Relaxed structures: NiAl(110) on ZrO2(001) (tetragonal zirconia structure)

The metal film is strained to fit the substrate, and the learned potential PET-MAD placed it. DFT then relaxed the substrate's upper half and the film's two nearest planes, with the rest of the film rigid.

The substrate's slab alone (40 O and 20 Zr atoms), relaxed in r2SCAN+rVV10:
60
Lattice="3.5935 7.187 0 -7.187 3.5935 0 0 0 29.1627" pbc="T T F"
O -5.426 3.592 5.5
O -1.832 3.592 5.5
O 1.761 3.592 5.5
O -1.832 7.185 5.5
O 1.761 7.185 5.5
Zr -3.631 3.592 6.444
Zr -0.037 3.592 6.444
Zr -3.631 7.185 6.444
Zr -0.037 7.185 6.444
Zr 3.556 7.185 6.444
O -0.031 1.795 7.387
O -3.624 5.389 7.387
O -0.031 5.389 7.387
O -3.624 8.982 7.387
O -0.031 8.982 7.387
O -5.412 3.592 8.101
O -1.819 3.592 8.101
O 1.775 3.592 8.101
O -1.819 7.186 8.101
O 1.775 7.186 8.101
Zr -1.796 1.796 9.085
Zr -5.389 5.389 9.085
Zr -1.796 5.389 9.085
Zr 1.798 5.389 9.085
Zr -1.796 8.983 9.085
O -3.594 1.797 10.118
O 0 1.797 10.118
O -3.594 5.39 10.118
O 0 5.39 10.118
O -3.594 8.984 10.118
O -5.391 3.593 10.73
O -1.798 3.593 10.73
O 1.795 3.593 10.73
O -1.798 7.187 10.73
O 1.795 7.187 10.73
Zr -3.595 3.588 11.728
Zr -0.001 3.588 11.728
Zr -3.595 7.181 11.728
Zr -0.001 7.181 11.728
Zr -3.595 10.775 11.728
O -0.005 1.791 12.699
O -3.599 5.385 12.699
O -0.005 5.385 12.699
O -3.599 8.978 12.699
O -0.005 8.978 12.699
O -5.401 3.587 13.439
O -1.808 3.587 13.439
O 1.786 3.587 13.439
O -1.808 7.181 13.439
O 1.786 7.181 13.439
Zr -1.816 1.79 14.374
Zr -5.41 5.384 14.374
Zr -1.816 5.384 14.374
Zr 1.777 5.384 14.374
Zr -1.816 8.977 14.374
O -0.018 1.79 15.314
O -3.611 5.384 15.314
O -0.018 5.384 15.314
O -3.611 8.977 15.314
O -0.018 8.977 15.314

The strained film alone (24 Al and 24 Ni atoms), relaxed in r2SCAN+rVV10:
48
Lattice="3.5935 7.187 0 -7.187 3.5935 0 0 0 29.1627" pbc="T T F"
Al 0.651 3.155 17.285
Al -1.745 4.353 17.285
Al -4.14 5.551 17.285
Al 2.448 6.749 17.285
Al 0.052 7.947 17.285
Al -2.344 9.145 17.285
Ni -1.445 1.958 17.515
Ni -3.841 3.155 17.515
Ni -6.237 4.353 17.515
Ni 0.352 5.551 17.515
Ni -2.044 6.749 17.515
Ni -4.44 7.947 17.515
Al -0.249 1.356 19.488
Al -2.644 2.554 19.488
Al -5.04 3.752 19.488
Ni -0.548 3.752 19.494
Ni -2.943 4.95 19.494
Al 1.548 4.95 19.488
Ni -5.339 6.147 19.494
Al -0.847 6.147 19.488
Al -3.243 7.345 19.488
Ni 1.249 7.345 19.494
Ni -1.147 8.543 19.494
Ni -3.542 9.741 19.494
Ni -1.447 1.954 21.563
Ni -3.842 3.152 21.563
Al 0.649 3.152 21.563
Ni -6.238 4.35 21.563
Al -1.746 4.349 21.563
Al -4.142 5.547 21.563
Ni 0.35 5.547 21.563
Ni -2.046 6.745 21.563
Al 2.446 6.745 21.563
Ni -4.441 7.943 21.563
Al 0.05 7.943 21.563
Al -2.345 9.141 21.563
Al -0.249 1.355 23.583
Al -2.645 2.553 23.583
Al -5.04 3.751 23.583
Ni -0.548 3.751 23.583
Ni -2.944 4.948 23.583
Al 1.548 4.948 23.583
Ni -5.34 6.146 23.583
Al -0.848 6.146 23.583
Al -3.244 7.344 23.583
Ni 1.248 7.344 23.583
Ni -1.147 8.542 23.583
Ni -3.543 9.74 23.583
